Relaxed crystal structures

ZnGa2O4 (I-42d), relaxed in r2SCAN:
{"group": "I-42d", "cell": {"a": 6.865, "c": 7.054}, "sites": [["Ga", "8d", 0.1127, 0.25, 0.125], ["Zn", "4b", 0, 0, 0.5], ["O", "16e", 0.2635, 0.4712, 0.1525]]}

CdGa2O4 (Cmcm), relaxed in r2SCAN:
{"group": "Cmcm", "cell": {"a": 2.978, "b": 9.817, "c": 9.838}, "sites": [["Cd", "4c", 0, 0.3902, 0.25], ["Ga", "8f", 0, 0.1362, 0.0713], ["O", "4c", 0, 0.0606, 0.25], ["O", "8f", 0, 0.2316, 0.6056], ["O", "4b", 0, 0.5, 0]]}
